Relaxed structures from a DFT study of SiFI adsorbed on Si-terminated C49-TiSi2(021) (axes a < c < b)

They can include metastable forms and reference structures, such as a clean host or a free molecule. Learned potentials proposed many of the starting structures, and made any amorphous part.

A slab (FISi61Ti30), relaxed in rev-vdW-DF2 with the first 50 atoms held:
93
Lattice="11.7086 0 0 -1.6479 11.592 0 0 0 25" pbc="T T F"
Si 1.822 2.099 6
Si 10.859 4.418 6
Si 8.188 6.736 6
Si 5.517 9.055 6
Si 2.845 11.373 6
Si 8.806 2.053 6.371
Si 6.135 4.371 6.371
Si 3.464 6.689 6.371
Si 0.793 9.008 6.371
Si 9.83 11.326 6.371
Ti 7.108 0.096 7.026
Ti 4.437 2.414 7.026
Ti 1.766 4.732 7.026
Ti -0.906 7.051 7.026
Ti 8.132 9.369 7.026
Ti 11.299 2.226 7.299
Ti 8.627 4.544 7.299
Ti 5.956 6.863 7.299
Ti 3.285 9.181 7.299
Ti 0.614 11.499 7.299
Si 9.6 0.269 7.954
Si 6.929 2.587 7.954
Si 4.258 4.906 7.954
Si 1.586 7.224 7.954
Si -1.085 9.543 7.954
Si 4.876 0.222 8.325
Si 2.205 2.541 8.325
Si -0.466 4.859 8.325
Si 8.571 7.177 8.325
Si 5.9 9.496 8.325
Si 0.732 0.844 9.162
Si 9.77 3.162 9.162
Si 7.098 5.481 9.162
Si 4.427 7.799 9.162
Si 1.756 10.117 9.162
Si 7.717 0.797 9.533
Si 5.045 3.115 9.533
Si 2.374 5.434 9.533
Si -0.297 7.752 9.533
Si 8.74 10.07 9.533
Ti 3.347 1.158 10.188
Ti 0.676 3.477 10.188
Ti 9.713 5.795 10.188
Ti 7.042 8.114 10.188
Ti 4.371 10.432 10.188
Ti 10.209 0.97 10.46
Ti 7.538 3.289 10.46
Ti 4.866 5.607 10.46
Ti 2.195 7.926 10.46
Ti -0.476 10.244 10.46
Si 5.858 1.337 11.144
Si 3.167 3.662 11.126
Si 0.499 5.971 11.141
Si 9.546 8.287 11.126
Si 6.865 10.625 11.143
Si 1.154 1.296 11.481
Si 10.157 3.609 11.492
Si 7.487 5.962 11.481
Si 4.824 8.253 11.498
Si 2.149 10.575 11.498
Si 6.033 4.239 12.311
Si 3.364 6.568 12.326
Si 0.686 8.892 12.326
Si 9.714 11.207 12.311
Si 8.78 2.022 12.579
Si 3.92 1.881 12.745
Si 7.676 8.782 12.745
Si 1.276 4.152 12.8
Si 10.297 6.484 12.8
Si 4.941 11.089 12.763
Ti 11.379 2.154 13.313
Ti 8.545 4.614 13.313
Ti 5.921 6.786 13.33
Ti 3.211 9.095 13.315
Ti 0.543 11.454 13.33
Ti 6.432 2.024 13.616
Ti 3.808 4.374 13.609
Ti 1.125 6.692 13.615
Ti 10.16 9.023 13.609
Ti 7.465 11.29 13.616
Si 4.607 0.094 14.289
Si 2.168 2.446 14.341
Si 8.482 7.128 14.341
Si 5.812 9.211 14.29
Si -0.515 4.803 14.413
Si 6.246 4.429 14.622
Si 3.573 6.792 14.64
Si 0.879 9.13 14.64
Si 9.872 11.445 14.622
Si 9.636 3.008 14.937
Si 4.297 10.347 15.658
I 7.846 0.947 15.994
F 3.949 9.948 17.183

A slab (FISi61Ti30), relaxed in rev-vdW-DF2 with the first 50 atoms held:
93
Lattice="11.7086 0 0 -1.6479 11.592 0 0 0 25" pbc="T T F"
Si 1.822 2.099 6
Si 10.859 4.418 6
Si 8.188 6.736 6
Si 5.517 9.055 6
Si 2.845 11.373 6
Si 8.806 2.053 6.371
Si 6.135 4.371 6.371
Si 3.464 6.689 6.371
Si 0.793 9.008 6.371
Si 9.83 11.326 6.371
Ti 7.108 0.096 7.026
Ti 4.437 2.414 7.026
Ti 1.766 4.732 7.026
Ti -0.906 7.051 7.026
Ti 8.132 9.369 7.026
Ti 11.299 2.226 7.299
Ti 8.627 4.544 7.299
Ti 5.956 6.863 7.299
Ti 3.285 9.181 7.299
Ti 0.614 11.499 7.299
Si 9.6 0.269 7.954
Si 6.929 2.587 7.954
Si 4.258 4.906 7.954
Si 1.586 7.224 7.954
Si -1.085 9.543 7.954
Si 4.876 0.222 8.325
Si 2.205 2.541 8.325
Si -0.466 4.859 8.325
Si 8.571 7.177 8.325
Si 5.9 9.496 8.325
Si 0.732 0.844 9.162
Si 9.77 3.162 9.162
Si 7.098 5.481 9.162
Si 4.427 7.799 9.162
Si 1.756 10.117 9.162
Si 7.717 0.797 9.533
Si 5.045 3.115 9.533
Si 2.374 5.434 9.533
Si -0.297 7.752 9.533
Si 8.74 10.07 9.533
Ti 3.347 1.158 10.188
Ti 0.676 3.477 10.188
Ti 9.713 5.795 10.188
Ti 7.042 8.114 10.188
Ti 4.371 10.432 10.188
Ti 10.209 0.97 10.46
Ti 7.538 3.289 10.46
Ti 4.866 5.607 10.46
Ti 2.195 7.926 10.46
Ti -0.476 10.244 10.46
Si 5.842 1.344 11.133
Si 3.172 3.654 11.136
Si 0.501 5.973 11.134
Si 9.538 8.291 11.136
Si 6.874 10.61 11.133
Si 1.145 1.316 11.514
Si 10.189 3.645 11.513
Si 7.507 5.956 11.514
Si 4.826 8.245 11.489
Si 2.141 10.575 11.489
Si 8.72 1.952 12.312
Si 6.043 4.259 12.325
Si 3.367 6.562 12.321
Si 0.68 8.893 12.321
Si 9.732 11.219 12.325
Si 4.95 11.1 12.75
Si 3.927 1.858 12.821
Si 1.254 4.141 12.816
Si 10.289 6.462 12.816
Si 7.654 8.787 12.82
Ti 11.252 2.175 13.335
Ti 8.584 4.491 13.335
Ti 3.213 9.099 13.266
Ti 5.91 6.813 13.358
Ti 0.571 11.447 13.358
Ti 6.483 2.048 13.589
Ti 3.795 4.365 13.619
Ti 1.123 6.691 13.615
Ti 10.153 9.008 13.618
Ti 7.481 11.344 13.589
Si 4.751 0.03 14.299
Si 5.727 9.345 14.299
Si 2.122 2.443 14.369
Si -0.544 4.769 14.365
Si 8.486 7.081 14.369
Si 8.891 2.15 14.627
Si 6.221 4.461 14.639
Si 3.548 6.795 14.641
Si 0.886 9.106 14.641
Si 9.907 11.424 14.639
Si 4.556 10.646 15.911
F 7.061 0.041 16.869
I 3.333 9.238 17.586

A slab (FISi61Ti30), relaxed in rev-vdW-DF2 with the first 50 atoms held:
93
Lattice="11.7086 0 0 -1.6479 11.592 0 0 0 25" pbc="T T F"
Si 1.822 2.099 6
Si 10.859 4.418 6
Si 8.188 6.736 6
Si 5.517 9.055 6
Si 2.845 11.373 6
Si 8.806 2.053 6.371
Si 6.135 4.371 6.371
Si 3.464 6.689 6.371
Si 0.793 9.008 6.371
Si 9.83 11.326 6.371
Ti 7.108 0.096 7.026
Ti 4.437 2.414 7.026
Ti 1.766 4.732 7.026
Ti -0.906 7.051 7.026
Ti 8.132 9.369 7.026
Ti 11.299 2.226 7.299
Ti 8.627 4.544 7.299
Ti 5.956 6.863 7.299
Ti 3.285 9.181 7.299
Ti 0.614 11.499 7.299
Si 9.6 0.269 7.954
Si 6.929 2.587 7.954
Si 4.258 4.906 7.954
Si 1.586 7.224 7.954
Si -1.085 9.543 7.954
Si 4.876 0.222 8.325
Si 2.205 2.541 8.325
Si -0.466 4.859 8.325
Si 8.571 7.177 8.325
Si 5.9 9.496 8.325
Si 0.732 0.844 9.162
Si 9.77 3.162 9.162
Si 7.098 5.481 9.162
Si 4.427 7.799 9.162
Si 1.756 10.117 9.162
Si 7.717 0.797 9.533
Si 5.045 3.115 9.533
Si 2.374 5.434 9.533
Si -0.297 7.752 9.533
Si 8.74 10.07 9.533
Ti 3.347 1.158 10.188
Ti 0.676 3.477 10.188
Ti 9.713 5.795 10.188
Ti 7.042 8.114 10.188
Ti 4.371 10.432 10.188
Ti 10.209 0.97 10.46
Ti 7.538 3.289 10.46
Ti 4.866 5.607 10.46
Ti 2.195 7.926 10.46
Ti -0.476 10.244 10.46
Si 5.845 1.337 11.133
Si 3.171 3.655 11.129
Si 0.507 5.974 11.128
Si 6.866 10.619 11.129
Si 9.535 8.288 11.152
Si 1.15 1.326 11.516
Si 10.192 3.636 11.508
Si 7.502 5.947 11.506
Si 4.838 8.287 11.509
Si 2.175 10.6 11.517
Si 8.715 1.942 12.314
Si 3.37 6.587 12.314
Si 0.708 8.903 12.322
Si 9.738 11.226 12.322
Si 6.059 4.288 12.395
Si 3.928 1.829 12.789
Si 1.252 4.139 12.799
Si 10.327 6.437 12.807
Si 7.594 8.808 12.803
Si 4.945 11.096 12.81
Ti 11.245 2.173 13.341
Ti 8.612 4.472 13.305
Ti 5.89 6.836 13.311
Ti 3.241 9.121 13.343
Ti 0.572 11.454 13.339
Ti 6.456 2.047 13.597
Ti 3.78 4.361 13.582
Ti 1.123 6.676 13.614
Ti 10.178 9.027 13.6
Ti 7.478 11.324 13.617
Si 8.519 7.125 14.284
Si 4.795 0.139 14.355
Si 2.129 2.451 14.352
Si -0.526 4.734 14.358
Si 5.792 9.414 14.363
Si 8.861 2.152 14.635
Si 3.555 6.755 14.633
Si 0.882 9.1 14.636
Si 9.91 11.425 14.637
Si 6.135 4.394 14.773
Si 7.354 6.009 15.955
F 6.473 6.943 16.948
I 8.891 4.853 17.562

A slab (FISi61Ti30), relaxed in rev-vdW-DF2 with the first 50 atoms held:
93
Lattice="11.7086 0 0 -1.6479 11.592 0 0 0 25" pbc="T T F"
Si 1.822 2.099 6
Si 10.859 4.418 6
Si 8.188 6.736 6
Si 5.517 9.055 6
Si 2.845 11.373 6
Si 8.806 2.053 6.371
Si 6.135 4.371 6.371
Si 3.464 6.689 6.371
Si 0.793 9.008 6.371
Si 9.83 11.326 6.371
Ti 7.108 0.096 7.026
Ti 4.437 2.414 7.026
Ti 1.766 4.732 7.026
Ti -0.906 7.051 7.026
Ti 8.132 9.369 7.026
Ti 11.299 2.226 7.299
Ti 8.627 4.544 7.299
Ti 5.956 6.863 7.299
Ti 3.285 9.181 7.299
Ti 0.614 11.499 7.299
Si 9.6 0.269 7.954
Si 6.929 2.587 7.954
Si 4.258 4.906 7.954
Si 1.586 7.224 7.954
Si -1.085 9.543 7.954
Si 4.876 0.222 8.325
Si 2.205 2.541 8.325
Si -0.466 4.859 8.325
Si 8.571 7.177 8.325
Si 5.9 9.496 8.325
Si 0.732 0.844 9.162
Si 9.77 3.162 9.162
Si 7.098 5.481 9.162
Si 4.427 7.799 9.162
Si 1.756 10.117 9.162
Si 7.717 0.797 9.533
Si 5.045 3.115 9.533
Si 2.374 5.434 9.533
Si -0.297 7.752 9.533
Si 8.74 10.07 9.533
Ti 3.347 1.158 10.188
Ti 0.676 3.477 10.188
Ti 9.713 5.795 10.188
Ti 7.042 8.114 10.188
Ti 4.371 10.432 10.188
Ti 10.209 0.97 10.46
Ti 7.538 3.289 10.46
Ti 4.866 5.607 10.46
Ti 2.195 7.926 10.46
Ti -0.476 10.244 10.46
Si 5.848 1.32 11.147
Si 3.173 3.651 11.133
Si 0.509 5.974 11.126
Si 9.535 8.3 11.147
Si 6.859 10.619 11.122
Si 1.152 1.318 11.505
Si 10.182 3.633 11.5
Si 7.483 5.903 11.488
Si 4.798 8.245 11.483
Si 2.153 10.59 11.501
Si 8.708 1.944 12.315
Si 6.016 4.211 12.316
Si 3.342 6.563 12.324
Si 0.668 8.892 12.32
Si 9.754 11.214 12.32
Si 3.924 1.82 12.802
Si 1.257 4.141 12.805
Si 10.342 6.45 12.817
Si 7.56 8.837 12.83
Si 4.968 11.059 12.874
Ti 11.261 2.184 13.315
Ti 8.588 4.443 13.341
Ti 5.875 6.754 13.286
Ti 3.182 9.13 13.315
Ti 0.569 11.437 13.343
Ti 6.461 2.02 13.617
Ti 3.783 4.366 13.611
Ti 1.124 6.684 13.614
Ti 10.127 9.016 13.629
Ti 7.537 11.376 13.57
Si 8.339 6.903 14.095
Si 4.768 0.127 14.36
Si 2.13 2.448 14.363
Si -0.528 4.748 14.377
Si 5.569 9.112 14.425
Si 8.91 2.152 14.638
Si 6.204 4.437 14.633
Si 3.564 6.809 14.645
Si 0.875 9.102 14.629
Si 9.942 11.5 14.631
Si 7.092 10.314 15.766
I 9.022 8.256 16.316
F 6.745 10.566 17.325

A slab (FISi61Ti30), relaxed in rev-vdW-DF2 with the first 50 atoms held:
93
Lattice="11.7086 0 0 -1.6479 11.592 0 0 0 25" pbc="T T F"
Si 1.822 2.099 6
Si 10.859 4.418 6
Si 8.188 6.736 6
Si 5.517 9.055 6
Si 2.845 11.373 6
Si 8.806 2.053 6.371
Si 6.135 4.371 6.371
Si 3.464 6.689 6.371
Si 0.793 9.008 6.371
Si 9.83 11.326 6.371
Ti 7.108 0.096 7.026
Ti 4.437 2.414 7.026
Ti 1.766 4.732 7.026
Ti -0.906 7.051 7.026
Ti 8.132 9.369 7.026
Ti 11.299 2.226 7.299
Ti 8.627 4.544 7.299
Ti 5.956 6.863 7.299
Ti 3.285 9.181 7.299
Ti 0.614 11.499 7.299
Si 9.6 0.269 7.954
Si 6.929 2.587 7.954
Si 4.258 4.906 7.954
Si 1.586 7.224 7.954
Si -1.085 9.543 7.954
Si 4.876 0.222 8.325
Si 2.205 2.541 8.325
Si -0.466 4.859 8.325
Si 8.571 7.177 8.325
Si 5.9 9.496 8.325
Si 0.732 0.844 9.162
Si 9.77 3.162 9.162
Si 7.098 5.481 9.162
Si 4.427 7.799 9.162
Si 1.756 10.117 9.162
Si 7.717 0.797 9.533
Si 5.045 3.115 9.533
Si 2.374 5.434 9.533
Si -0.297 7.752 9.533
Si 8.74 10.07 9.533
Ti 3.347 1.158 10.188
Ti 0.676 3.477 10.188
Ti 9.713 5.795 10.188
Ti 7.042 8.114 10.188
Ti 4.371 10.432 10.188
Ti 10.209 0.97 10.46
Ti 7.538 3.289 10.46
Ti 4.866 5.607 10.46
Ti 2.195 7.926 10.46
Ti -0.476 10.244 10.46
Si 3.164 3.676 11.114
Si 0.496 5.974 11.135
Si 9.543 8.279 11.109
Si 6.868 10.613 11.125
Si 5.842 1.327 11.151
Si 1.157 1.334 11.515
Si 10.192 3.644 11.518
Si 7.515 5.967 11.517
Si 4.825 8.289 11.528
Si 2.173 10.573 11.524
Si 8.729 1.946 12.32
Si 6.042 4.277 12.321
Si 3.361 6.588 12.317
Si 9.76 11.231 12.324
Si 0.708 8.915 12.372
Si 7.648 8.773 12.726
Si 3.896 1.881 12.755
Si 1.249 4.15 12.794
Si 10.283 6.454 12.798
Si 5.002 11.07 12.837
Ti 11.265 2.168 13.347
Ti 8.578 4.494 13.333
Ti 5.903 6.822 13.346
Ti 3.259 9.132 13.441
Ti 0.587 11.456 13.362
Ti 10.123 8.987 13.539
Ti 6.497 2.09 13.601
Ti 3.787 4.372 13.614
Ti 1.101 6.677 13.603
Ti 7.519 11.312 13.611
Si 4.822 0.281 14.262
Si -0.555 4.752 14.349
Si 8.461 7.095 14.335
Si 5.959 9.33 14.344
Si 2.092 2.481 14.362
Si 8.911 2.143 14.632
Si 6.218 4.478 14.634
Si 3.506 6.752 14.635
Si 9.95 11.371 14.649
Si 0.708 9.036 14.735
Si 1.591 11.005 15.785
I 3.589 9.529 16.638
F 2.734 0.021 17.194
